Relaxed structures from a DFT study of interstitial C at the coincidence interface of Si-terminated NiSi2(111) with Si-terminated 3C-SiC(111)

They can include metastable forms and reference structures, such as a clean host or a free molecule. Learned potentials proposed many of the starting structures, and made any amorphous part.

A periodic cell (1 C, 32 Ni and 64 Si atoms), relaxed in r2SCAN:
97
Lattice="10.7722 0 0 0 10.7722 0 0 0 10.7722" pbc="T T T"
Ni 5.23 5.356 0.111
Si 1.275 1.331 1.315
Si 4.023 1.348 1.298
Si 6.707 1.356 1.291
Si 9.407 1.364 1.285
Si 1.32 4.05 1.339
Si 9.412 4.062 1.285
Si 1.356 6.746 1.31
Si 6.689 6.713 1.276
Si 9.399 6.738 1.269
Si 3.977 6.759 1.347
Si 1.333 9.443 1.273
Si 4.021 9.43 1.297
Si 6.717 9.416 1.274
Si 9.369 9.421 1.268
Si 3.935 4.004 1.369
Si 6.713 4.054 1.352
Ni 2.669 0.01 2.637
Ni 8.054 0.037 2.613
Ni 8.072 5.402 2.649
Ni 5.368 8.098 2.638
Ni 10.755 8.104 2.597
Ni 5.363 2.694 2.655
Ni 10.724 2.707 2.661
Ni 2.665 5.398 2.691
Si 6.712 9.473 3.946
Si 9.437 9.496 3.924
Si 4.02 1.349 3.989
Si 1.331 1.375 3.977
Si 6.716 1.375 4.004
Si 9.369 1.382 3.999
Si 1.334 4.039 3.983
Si 4.034 4.062 4.009
Si 6.707 4.07 4.009
Si 9.402 4.066 4.012
Si 1.335 6.77 3.96
Si 4.023 6.76 3.992
Si 6.736 6.782 3.968
Si 9.436 6.759 3.953
Si 1.312 9.449 3.97
Si 4.03 9.446 3.974
Ni 8.118 8.187 5.232
Ni 5.368 0.01 5.324
Ni 10.754 0.049 5.316
Ni 2.681 2.704 5.324
Ni 0.044 5.416 5.282
Ni 5.382 5.447 5.322
Ni 2.664 8.116 5.303
Ni 8.018 2.748 5.387
Si 9.488 4.048 6.637
Si 6.83 6.832 6.585
Si 9.522 6.86 6.558
Si 1.334 9.459 6.649
Si 6.736 9.452 6.638
Si 1.352 1.339 6.674
Si 3.974 1.302 6.661
Si 6.687 1.373 6.706
Si 9.397 1.381 6.682
Si 4.029 4.035 6.694
Si 1.336 4.051 6.665
Si 4.015 6.746 6.671
Si 1.36 6.755 6.664
Si 4.021 9.427 6.661
Si 9.433 9.466 6.659
Si 6.588 4.14 6.775
Ni 8.396 5.549 7.878
Ni 0.033 2.668 8.013
Ni 2.667 5.391 8.029
Ni 0.041 8.136 8.002
Ni 5.38 8.095 7.97
Ni 2.661 10.729 8.022
Ni 8.07 10.771 8.018
Ni 5.226 2.538 8.064
C 6.653 4.989 8.422
Si 9.451 4.083 9.341
Si 6.589 6.639 9.275
Si 6.708 9.405 9.348
Si 1.317 1.312 9.37
Si 3.934 1.276 9.415
Si 6.711 1.296 9.366
Si 9.411 1.36 9.358
Si 1.308 4.038 9.382
Si 3.928 4.002 9.42
Si 4.03 6.723 9.384
Si 1.338 6.755 9.369
Si 9.491 6.781 9.38
Si 1.332 9.434 9.381
Si 4.034 9.411 9.356
Si 9.4 9.409 9.355
Si 6.4 3.749 9.67
Ni 8.086 2.703 10.716
Ni 8.019 8.033 10.676
Ni 2.684 8.095 10.714
Ni 5.365 10.762 10.724
Ni 10.725 10.757 10.714
Ni 2.602 2.659 10.76
Ni 0.038 5.406 10.757

A periodic cell (32 Ni and 64 Si atoms), relaxed in r2SCAN:
96
Lattice="10.7722 0 0 0 10.7722 0 0 0 10.7722" pbc="T T T"
Si 1.325 1.355 1.291
Si 4.018 1.357 1.291
Si 6.711 1.355 1.291
Si 9.404 1.357 1.291
Si 4.018 4.048 1.291
Si 9.404 4.048 1.291
Si 1.325 4.05 1.291
Si 6.711 4.05 1.291
Si 1.325 6.741 1.291
Si 4.018 6.743 1.291
Si 6.711 6.741 1.291
Si 9.404 6.743 1.291
Si 1.325 9.437 1.291
Si 4.018 9.434 1.291
Si 6.711 9.437 1.291
Si 9.404 9.434 1.291
Ni 2.671 0.01 2.638
Ni 8.058 0.01 2.638
Ni 5.364 2.703 2.638
Ni 10.751 2.703 2.638
Ni 2.671 5.396 2.638
Ni 8.058 5.396 2.638
Ni 5.364 8.089 2.638
Ni 10.751 8.089 2.638
Si 1.325 1.357 3.984
Si 4.018 1.355 3.984
Si 6.711 1.357 3.984
Si 9.404 1.355 3.984
Si 1.325 4.048 3.984
Si 6.711 4.048 3.984
Si 4.018 4.05 3.984
Si 9.404 4.05 3.984
Si 1.325 6.743 3.984
Si 4.018 6.741 3.984
Si 6.711 6.743 3.984
Si 9.404 6.741 3.984
Si 1.325 9.434 3.984
Si 4.018 9.437 3.984
Si 6.711 9.434 3.984
Si 9.404 9.437 3.984
Ni 5.364 0.01 5.331
Ni 10.751 0.01 5.331
Ni 2.671 2.703 5.331
Ni 8.058 2.703 5.331
Ni 5.364 5.396 5.331
Ni 10.75 5.396 5.331
Ni 2.671 8.089 5.331
Ni 8.058 8.089 5.331
Si 1.325 1.355 6.677
Si 4.018 1.357 6.677
Si 6.711 1.355 6.677
Si 9.404 1.357 6.678
Si 4.018 4.048 6.677
Si 9.404 4.048 6.677
Si 1.325 4.05 6.677
Si 6.711 4.05 6.678
Si 1.325 6.741 6.677
Si 4.018 6.743 6.678
Si 6.711 6.741 6.677
Si 9.404 6.743 6.677
Si 1.325 9.436 6.678
Si 4.018 9.434 6.677
Si 6.711 9.437 6.677
Si 9.404 9.434 6.677
Ni 2.671 0.01 8.024
Ni 8.058 0.01 8.024
Ni 5.364 2.703 8.024
Ni 10.75 2.703 8.024
Ni 2.671 5.396 8.024
Ni 8.057 5.396 8.024
Ni 5.364 8.089 8.024
Ni 10.75 8.089 8.024
Si 1.325 1.357 9.37
Si 4.018 1.355 9.37
Si 6.711 1.357 9.37
Si 9.404 1.355 9.37
Si 1.325 4.048 9.37
Si 6.711 4.048 9.37
Si 4.018 4.05 9.37
Si 9.404 4.05 9.37
Si 1.325 6.743 9.37
Si 4.018 6.741 9.37
Si 6.711 6.744 9.37
Si 9.404 6.741 9.37
Si 1.325 9.434 9.37
Si 4.018 9.437 9.37
Si 6.711 9.434 9.37
Si 9.404 9.437 9.37
Ni 5.364 0.01 10.717
Ni 10.751 0.01 10.717
Ni 2.671 2.703 10.717
Ni 8.058 2.703 10.717
Ni 5.364 5.396 10.717
Ni 10.751 5.396 10.717
Ni 2.671 8.089 10.717
Ni 8.058 8.089 10.717

A periodic cell (53 C, 36 Ni and 124 Si atoms), relaxed in r2SCAN with the first 53 atoms held:
213
Lattice="11.424 0 0 -5.712 9.8935 0 0 0 22.908" pbc="T T T"
Ni 3.898 2.085 0.01
Ni 7.672 2.325 0.01
Ni 5.577 5.473 0.01
Ni 0.246 2.235 0.47
Ni -3.891 8.561 0.47
Ni 3.656 8.981 0.47
Ni -1.801 5.4 0.63
Ni 1.938 5.625 0.63
Ni -0.126 8.751 0.63
Si 2.005 0.93 0.915
Si 9.618 1.262 0.915
Si 5.524 7.69 0.915
Si 5.745 1.11 0.989
Si 3.809 4.361 0.989
Si 7.593 4.412 0.989
Si 0.129 4.414 1.189
Si -1.945 7.572 1.189
Si 1.827 7.79 1.189
Si -5.708 9.89 19.834
Si 3.042 0.821 20.099
Si 6.178 1.5 20.095
Si 9.194 2.215 20.099
Si 0.776 2.957 20.073
Si 3.931 3.791 20.095
Si 7.038 4.592 20.095
Si -1.379 5.365 20.126
Si 1.758 6.009 20.126
Si 4.911 6.846 20.099
Si -3.531 7.741 20.073
Si -0.368 8.403 20.126
Si 2.766 9.079 20.073
C 9.785 0.465 20.57
C 1.231 1.185 20.57
C 6.131 8.233 20.57
C 4.431 2.074 20.747
C 7.415 2.792 20.747
C -1.005 3.548 20.674
C 2.133 4.172 20.678
C 5.301 5.017 20.747
C -3.157 5.958 20.678
C 0.004 6.592 20.711
C 3.144 7.24 20.674
C -2.128 8.987 20.674
C 1.035 9.646 20.678
Si -5.708 9.89 22.236
Si 5.716 3.294 22.285
Si -1.512 3.404 22.504
Si 1.989 3.573 22.499
Si -3.604 6.383 22.499
Si 3.522 6.873 22.504
Si -1.999 9.499 22.504
Si 1.626 9.821 22.499
Si 0.004 6.592 22.613
Si 3.875 2.124 2.425
Si 7.676 2.178 2.439
Si 5.729 5.444 2.42
Si 0.108 2.13 2.691
Si -3.761 8.682 2.684
Si 3.841 8.778 2.692
Si -1.811 5.416 2.818
Si 1.961 5.49 2.812
Si 0.015 8.719 2.823
Ni 2.071 0.993 3.349
Ni 3.892 4.293 3.31
Ni 7.622 4.341 3.34
Ni 5.743 7.56 3.346
Ni 5.783 1.079 3.362
Ni 9.544 1.115 3.407
Ni 0.099 4.324 3.539
Ni -1.877 7.605 3.564
Ni 1.953 7.68 3.565
Si 2.008 3.176 4.107
Si 5.775 3.238 4.096
Si 3.867 6.518 4.137
Si -5.638 9.811 4.07
Si -1.848 3.267 4.194
Si 7.649 6.505 4.222
Si 1.966 9.875 4.228
Si 0.058 6.536 4.298
Si -1.802 9.796 4.251
Si 3.918 4.297 5.635
Si 2.05 0.935 5.716
Si 5.808 0.997 5.723
Si 7.708 4.295 5.682
Si 5.833 7.571 5.72
Si 9.619 1.011 5.768
Si 0.124 4.285 5.81
Si -1.836 7.577 5.862
Si 2.012 7.654 5.851
Ni -5.585 9.756 6.341
Ni 2.038 3.153 6.383
Ni 5.805 3.212 6.389
Ni 3.911 6.497 6.418
Ni -1.778 3.252 6.521
Ni -3.677 6.434 6.578
Ni 0.092 6.512 6.618
Ni -1.753 9.71 6.628
Ni 1.975 9.82 6.598
Si 3.935 2.075 7.125
Si 2.038 5.338 7.129
Si 0.143 2.005 7.24
Si 7.715 2.153 7.174
Si 5.781 5.384 7.16
Si 3.966 8.733 7.326
Si -1.778 5.392 7.438
Si -3.787 8.667 7.441
Si 0.171 8.674 7.507
Si 2.094 3.067 8.731
Si 5.815 3.18 8.733
Si -1.664 3.217 8.848
Si 3.905 6.501 8.758
Si -3.676 6.373 8.935
Si 0.125 6.452 8.945
Si -1.776 9.618 8.98
Si 2.003 9.875 9.054
Ni 3.991 1.99 9.327
Ni 2.08 5.241 9.324
Ni 7.742 2.203 9.397
Ni 5.758 5.329 9.366
Ni 0.251 1.997 9.512
Ni 3.89 8.759 9.59
Ni -1.656 5.302 9.896
Ni -3.713 8.454 9.854
Ni 0.166 8.671 9.952
Si 3.939 4.144 10.212
Si 2.265 0.926 10.314
Si 5.856 1.158 10.286
Si 9.604 1.321 10.293
Si 0.341 4.106 10.342
Si 7.623 4.308 10.294
Si -5.612 9.747 10.333
Si 5.592 7.332 10.359
Si -1.758 7.495 10.503
Si 1.912 7.001 10.556
C 2.179 8.785 10.709
Si -1.382 5.356 12.428
Si -3.484 7.701 12.53
Si -0.518 8.386 12.536
Si 2.967 0.852 12.595
Si 6.082 1.504 12.604
Si 9.208 2.2 12.561
Si 0.788 3.173 12.564
Si 3.934 3.883 12.568
Si 7.056 4.564 12.577
Si 4.904 6.918 12.618
Si 2.537 9.108 12.559
Si 11.399 0.02 12.65
Si 1.737 6.163 12.674
C -0.978 3.576 13.146
C -3.094 5.89 13.146
C 9.603 0.451 13.203
C 1.23 1.379 13.204
C 4.332 2.088 13.17
C 7.444 2.756 13.162
C 2.168 4.375 13.185
C 5.294 5.108 13.171
C -0.06 6.612 13.173
C 3.107 7.391 13.221
C 6.199 8.17 13.247
C -2.229 8.982 13.19
C 0.815 9.63 13.211
Si -0.938 3.578 15.048
Si 9.624 0.489 15.087
Si 1.27 1.334 15.084
Si 4.357 2.063 15.082
Si 7.45 2.783 15.075
Si 2.17 4.347 15.088
Si 5.277 5.098 15.082
Si -3.086 5.873 15.06
Si -0.042 6.612 15.072
Si 3.083 7.371 15.096
Si 6.172 8.146 15.109
Si -2.212 8.934 15.076
Si 0.842 9.636 15.097
C -0.504 1.807 15.648
C 4.813 0.286 15.702
C 7.877 1.006 15.696
C 2.603 2.579 15.696
C 5.698 3.313 15.685
C 8.753 4.083 15.676
C 0.396 4.837 15.678
C 3.51 5.595 15.694
C 6.597 6.364 15.697
C -1.777 7.145 15.687
C 1.302 7.858 15.69
C 4.393 8.618 15.68
C -3.952 9.445 15.665
Si -0.491 1.793 17.528
Si 4.402 8.607 17.544
Si -3.944 9.434 17.537
Si 4.823 0.275 17.597
Si 7.896 0.996 17.588
Si 2.603 2.566 17.59
Si 5.705 3.306 17.591
Si 8.767 4.069 17.583
Si 0.4 4.827 17.587
Si 3.516 5.586 17.594
Si 6.608 6.363 17.588
Si -1.761 7.138 17.591
Si 1.319 7.849 17.593
C -0.008 0.015 18.012
C 3.073 0.811 18.192
C 6.142 1.526 18.204
C 9.182 2.28 18.185
C 0.815 3.044 18.172
C 3.947 3.818 18.202
C 7.028 4.574 18.201
C -1.353 5.354 18.211
C 1.746 6.063 18.213
C 4.858 6.835 18.191
C -3.505 7.673 18.174
C -0.423 8.392 18.215
C 2.661 9.097 18.176

A periodic cell (53 C, 36 Ni and 124 Si atoms), relaxed in r2SCAN with the first 53 atoms held:
213
Lattice="11.424 0 0 -5.712 9.8935 0 0 0 22.908" pbc="T T T"
Ni 3.898 2.085 0.01
Ni 7.672 2.325 0.01
Ni 5.577 5.473 0.01
Ni 0.246 2.235 0.47
Ni -3.891 8.561 0.47
Ni 3.656 8.981 0.47
Ni -1.801 5.4 0.63
Ni 1.938 5.625 0.63
Ni -0.126 8.751 0.63
Si 2.005 0.93 0.915
Si 9.618 1.262 0.915
Si 5.524 7.69 0.915
Si 5.745 1.11 0.989
Si 3.809 4.361 0.989
Si 7.593 4.412 0.989
Si 0.129 4.414 1.189
Si -1.945 7.572 1.189
Si 1.827 7.79 1.189
Si -5.708 9.89 19.834
Si 3.042 0.821 20.099
Si 6.178 1.5 20.095
Si 9.194 2.215 20.099
Si 0.776 2.957 20.073
Si 3.931 3.791 20.095
Si 7.038 4.592 20.095
Si -1.379 5.365 20.126
Si 1.758 6.009 20.126
Si 4.911 6.846 20.099
Si -3.531 7.741 20.073
Si -0.368 8.403 20.126
Si 2.766 9.079 20.073
C 9.785 0.465 20.57
C 1.231 1.185 20.57
C 6.131 8.233 20.57
C 4.431 2.074 20.747
C 7.415 2.792 20.747
C -1.005 3.548 20.674
C 2.133 4.172 20.678
C 5.301 5.017 20.747
C -3.157 5.958 20.678
C 0.004 6.592 20.711
C 3.144 7.24 20.674
C -2.128 8.987 20.674
C 1.035 9.646 20.678
Si -5.708 9.89 22.236
Si 5.716 3.294 22.285
Si -1.512 3.404 22.504
Si 1.989 3.573 22.499
Si -3.604 6.383 22.499
Si 3.522 6.873 22.504
Si -1.999 9.499 22.504
Si 1.626 9.821 22.499
Si 0.004 6.592 22.613
Si 3.835 2.084 2.422
Si 7.633 2.148 2.438
Si 5.689 5.411 2.421
Si 0.047 2.091 2.686
Si -3.817 8.634 2.686
Si 3.786 8.734 2.698
Si -1.858 5.374 2.815
Si 1.912 5.448 2.814
Si -0.031 8.673 2.827
Ni 2.007 0.954 3.332
Ni 3.838 4.242 3.302
Ni 7.57 4.305 3.338
Ni 5.735 1.033 3.356
Ni 9.479 1.068 3.403
Ni 5.68 7.514 3.358
Ni 0.05 4.272 3.537
Ni -1.928 7.56 3.561
Ni 1.897 7.631 3.58
Si 1.953 3.124 4.12
Si 5.72 3.188 4.085
Si 3.804 6.453 4.142
Si 5.722 9.769 4.058
Si 9.518 3.218 4.185
Si 7.59 6.463 4.222
Si -1.869 9.76 4.223
Si 1.902 9.822 4.248
Si 0 6.481 4.301
Si 3.821 4.198 5.629
Si 1.94 0.867 5.695
Si 5.73 0.91 5.73
Si 7.622 4.229 5.679
Si 5.73 7.491 5.73
Si 9.515 0.937 5.769
Si 0.039 4.214 5.811
Si -1.902 7.515 5.86
Si 1.942 7.572 5.88
Ni 5.727 9.684 6.315
Ni 1.935 3.064 6.412
Ni 5.717 3.126 6.367
Ni 3.819 6.368 6.415
Ni 9.557 3.184 6.503
Ni 0.017 6.435 6.617
Ni 7.67 6.376 6.575
Ni -1.878 9.664 6.57
Ni 1.888 9.738 6.63
Si 3.846 2.002 7.138
Si 7.628 2.076 7.168
Si 1.935 5.245 7.173
Si 5.708 5.292 7.153
Si 0.026 1.91 7.256
Si 3.868 8.606 7.312
Si -1.862 5.321 7.439
Si -3.9 8.621 7.389
Si 0.031 8.6 7.498
Si 5.68 3.069 8.717
Si 1.921 2.915 8.773
Si 9.597 3.12 8.812
Si 3.762 6.26 8.763
Si 7.632 6.296 8.927
Si -1.934 9.537 8.922
Si 0.011 6.32 8.951
Si 1.848 9.694 9.306
Ni 3.867 1.884 9.352
Ni 7.605 2.157 9.354
Ni 1.905 5.068 9.38
Ni 5.674 5.209 9.352
Ni 0.018 1.863 9.537
Ni 3.688 8.338 9.536
Ni -3.889 8.438 9.732
Ni -1.781 5.207 9.887
Ni -0.083 8.512 9.928
Si 3.835 4.052 10.207
Si 2.093 0.815 10.287
Si 5.748 1.037 10.307
Si 7.525 4.218 10.305
Si 1.849 7.138 10.319
Si 5.538 7.215 10.316
Si 5.503 9.641 10.3
Si 0.188 3.978 10.364
Si -2.014 7.401 10.458
Si 9.383 1.498 10.577
C 3.028 9.668 10.807
Si -0.413 8.442 12.438
Si -1.364 5.377 12.454
Si 1.786 6.249 12.545
Si -0.02 0.04 12.646
Si 2.98 0.858 12.559
Si 6.113 1.527 12.598
Si 0.798 3.203 12.589
Si 3.942 3.896 12.566
Si 7.062 4.576 12.601
Si 4.936 6.929 12.601
Si -3.43 7.689 12.555
Si 2.705 9.246 12.59
Si 9.238 2.317 12.717
C -0.017 6.656 13.102
C -2.166 8.995 13.142
C 1.253 1.397 13.185
C 4.348 2.1 13.156
C 7.445 2.795 13.221
C -0.936 3.649 13.231
C 2.183 4.434 13.15
C 5.302 5.122 13.172
C -3.077 5.888 13.174
C 3.152 7.446 13.172
C 6.239 8.183 13.228
C 0.906 9.664 13.178
C 9.688 0.554 13.327
Si -0.007 6.642 15.031
Si -2.173 8.95 15.043
Si 1.294 1.355 15.078
Si 4.373 2.08 15.072
Si 7.456 2.808 15.114
Si -0.902 3.622 15.104
Si 2.187 4.387 15.066
Si 5.289 5.115 15.082
Si -3.066 5.881 15.077
Si 3.108 7.399 15.065
Si 6.199 8.162 15.097
Si 0.887 9.659 15.075
Si 9.676 0.539 15.155
C -3.92 9.461 15.647
C 4.845 0.302 15.681
C 7.901 1.03 15.719
C -0.458 1.848 15.691
C 2.621 2.607 15.68
C 5.702 3.332 15.699
C 8.77 4.101 15.706
C 0.427 4.879 15.687
C 3.526 5.624 15.684
C 6.614 6.379 15.698
C -1.747 7.161 15.668
C 1.331 7.881 15.671
C 4.421 8.637 15.682
Si 4.418 8.613 17.544
Si -3.925 9.444 17.526
Si 4.839 0.285 17.584
Si 7.906 1.008 17.6
Si -0.464 1.812 17.551
Si 2.616 2.582 17.581
Si 5.708 3.318 17.597
Si 8.778 4.08 17.599
Si 0.42 4.851 17.591
Si 3.526 5.602 17.589
Si 6.62 6.373 17.588
Si -1.742 7.15 17.58
Si 1.335 7.862 17.582
C 0.009 0.023 18.013
C 3.086 0.822 18.184
C 6.149 1.536 18.207
C 9.195 2.289 18.195
C 0.833 3.065 18.18
C 3.952 3.832 18.202
C 7.035 4.583 18.207
C -1.339 5.367 18.213
C 1.76 6.081 18.215
C 4.869 6.844 18.193
C -3.491 7.682 18.169
C -0.409 8.402 18.209
C 2.674 9.105 18.176

A periodic cell (53 C, 36 Ni and 124 Si atoms), relaxed in r2SCAN with the first 53 atoms held:
213
Lattice="11.424 0 0 -5.712 9.8935 0 0 0 22.908" pbc="T T T"
Ni 3.898 2.085 0.01
Ni 7.672 2.325 0.01
Ni 5.577 5.473 0.01
Ni 0.246 2.235 0.47
Ni -3.891 8.561 0.47
Ni 3.656 8.981 0.47
Ni -1.801 5.4 0.63
Ni 1.938 5.625 0.63
Ni -0.126 8.751 0.63
Si 2.005 0.93 0.915
Si 9.618 1.262 0.915
Si 5.524 7.69 0.915
Si 5.745 1.11 0.989
Si 3.809 4.361 0.989
Si 7.593 4.412 0.989
Si 0.129 4.414 1.189
Si -1.945 7.572 1.189
Si 1.827 7.79 1.189
Si -5.708 9.89 19.834
Si 3.042 0.821 20.099
Si 6.178 1.5 20.095
Si 9.194 2.215 20.099
Si 0.776 2.957 20.073
Si 3.931 3.791 20.095
Si 7.038 4.592 20.095
Si -1.379 5.365 20.126
Si 1.758 6.009 20.126
Si 4.911 6.846 20.099
Si -3.531 7.741 20.073
Si -0.368 8.403 20.126
Si 2.766 9.079 20.073
C 9.785 0.465 20.57
C 1.231 1.185 20.57
C 6.131 8.233 20.57
C 4.431 2.074 20.747
C 7.415 2.792 20.747
C -1.005 3.548 20.674
C 2.133 4.172 20.678
C 5.301 5.017 20.747
C -3.157 5.958 20.678
C 0.004 6.592 20.711
C 3.144 7.24 20.674
C -2.128 8.987 20.674
C 1.035 9.646 20.678
Si -5.708 9.89 22.236
Si 5.716 3.294 22.285
Si -1.512 3.404 22.504
Si 1.989 3.573 22.499
Si -3.604 6.383 22.499
Si 3.522 6.873 22.504
Si -1.999 9.499 22.504
Si 1.626 9.821 22.499
Si 0.004 6.592 22.613
Si 3.834 2.234 2.42
Si 7.629 2.282 2.414
Si 5.682 5.548 2.436
Si 0.051 2.298 2.684
Si -3.828 8.831 2.686
Si 3.777 8.911 2.679
Si -1.862 5.536 2.821
Si 1.907 5.613 2.82
Si -0.033 8.842 2.809
Ni 1.981 1.187 3.333
Ni 5.743 1.218 3.316
Ni 9.499 1.266 3.307
Ni 3.836 4.423 3.345
Ni 7.572 4.447 3.344
Ni 5.645 7.712 3.357
Ni -1.936 7.742 3.536
Ni 1.906 7.814 3.546
Ni 0.042 4.46 3.573
Si -0.001 0.106 4.051
Si 3.825 0.084 4.125
Si 7.642 0.141 4.128
Si 5.706 3.367 4.113
Si 7.558 6.65 4.136
Si -1.896 3.393 4.196
Si 1.944 3.367 4.23
Si 3.784 6.651 4.197
Si 0.006 6.677 4.281
Si 5.707 1.232 5.652
Si 1.918 1.283 5.707
Si 9.531 1.268 5.67
Si 3.807 4.531 5.698
Si 7.626 4.5 5.686
Si 5.673 7.827 5.703
Si -1.927 7.808 5.821
Si 1.883 7.85 5.838
Si 0.043 4.529 5.883
Ni 0.009 0.189 6.319
Ni 3.801 0.135 6.393
Ni 7.617 0.176 6.41
Ni 5.704 3.413 6.41
Ni -3.848 6.69 6.422
Ni -1.855 3.436 6.523
Ni 3.752 6.736 6.524
Ni 1.952 3.49 6.592
Ni -0.01 6.735 6.566
Si 7.624 2.361 7.138
Si 5.667 5.608 7.137
Si 3.828 2.293 7.184
Si -3.875 8.94 7.186
Si 0.004 8.955 7.232
Si 3.862 9.011 7.23
Si -1.929 5.658 7.285
Si 0.078 2.29 7.457
Si 1.837 5.697 7.498
Si 3.779 0.128 8.729
Si 7.47 6.697 8.742
Si 7.67 0.276 8.753
Si 5.725 3.444 8.754
Si -1.755 3.472 8.871
Si 3.706 6.864 8.871
Si 1.982 3.576 8.958
Ni 7.675 2.467 9.34
Ni 3.875 2.331 9.399
Ni 5.564 5.602 9.357
Ni -3.948 8.898 9.433
Ni 0.079 9.159 9.426
Ni -2.079 5.615 9.522
Si -0.143 6.918 9.455
Ni 3.876 9.139 9.489
Ni 0.25 2.502 9.943
Ni 1.855 5.857 9.968
Si 5.839 1.394 10.242
Si 9.467 1.526 10.324
Si 3.817 4.487 10.303
Si 7.432 4.566 10.254
Si 5.527 7.646 10.282
Si 2.022 8.185 10.344
Si 0.039 0.185 10.367
Si 2.242 1.124 10.36
Si -0.128 4.69 10.485
Si -2.542 7.624 10.554
C -0.798 8.099 10.818
Si 1.776 6.014 12.446
Si 0.799 2.969 12.525
Si 3.005 0.76 12.627
Si 6.108 1.466 12.586
Si 9.212 2.143 12.614
Si 3.947 3.824 12.575
Si 7.093 4.515 12.595
Si -1.232 5.229 12.604
Si 4.93 6.873 12.57
Si -0.464 8.305 12.601
Si 2.579 8.989 12.58
Si -3.442 7.557 12.694
Si 5.72 9.85 12.678
C 2.155 4.25 13.142
C 9.628 0.372 13.215
C 4.36 2.026 13.177
C 7.463 2.712 13.179
C -0.924 3.444 13.221
C 5.326 5.065 13.162
C -3.005 5.761 13.224
C 0.04 6.545 13.201
C 3.119 7.254 13.154
C 6.228 8.088 13.249
C -2.182 8.889 13.247
C 0.851 9.579 13.191
C 1.275 1.254 13.267
Si 9.645 0.427 15.095
Si 1.301 1.256 15.124
Si 4.38 2.014 15.088
Si 7.47 2.739 15.089
Si -0.9 3.493 15.097
Si 2.172 4.271 15.059
Si 5.297 5.053 15.076
Si -3.035 5.788 15.114
Si 0.023 6.551 15.085
Si 3.093 7.285 15.055
Si 6.192 8.084 15.119
Si -2.181 8.873 15.113
Si 0.875 9.594 15.09
C 4.842 0.241 15.71
C 7.899 0.961 15.701
C -0.475 1.732 15.68
C 2.625 2.522 15.704
C 5.716 3.272 15.689
C 8.785 4.011 15.717
C 0.424 4.775 15.697
C 3.519 5.528 15.675
C 6.627 6.308 15.704
C -1.73 7.083 15.703
C 1.339 7.815 15.689
C 4.403 8.547 15.665
C -3.928 9.376 15.692
Si -0.476 1.749 17.546
Si 4.409 8.564 17.537
Si 4.84 0.247 17.602
Si 7.908 0.965 17.593
Si 2.618 2.534 17.593
Si 5.715 3.28 17.593
Si 8.784 4.028 17.606
Si 0.42 4.792 17.596
Si 3.523 5.548 17.583
Si 6.622 6.329 17.594
Si -1.736 7.102 17.601
Si 1.34 7.821 17.592
Si -3.93 9.392 17.552
C 5.712 9.867 18.017
C 3.084 0.782 18.196
C 6.153 1.503 18.207
C 9.194 2.245 18.198
C 0.827 3.012 18.179
C 3.956 3.791 18.204
C 7.039 4.546 18.208
C -1.336 5.323 18.221
C 1.76 6.038 18.214
C 4.865 6.802 18.187
C -3.488 7.639 18.181
C -0.405 8.367 18.218
C 2.675 9.071 18.178
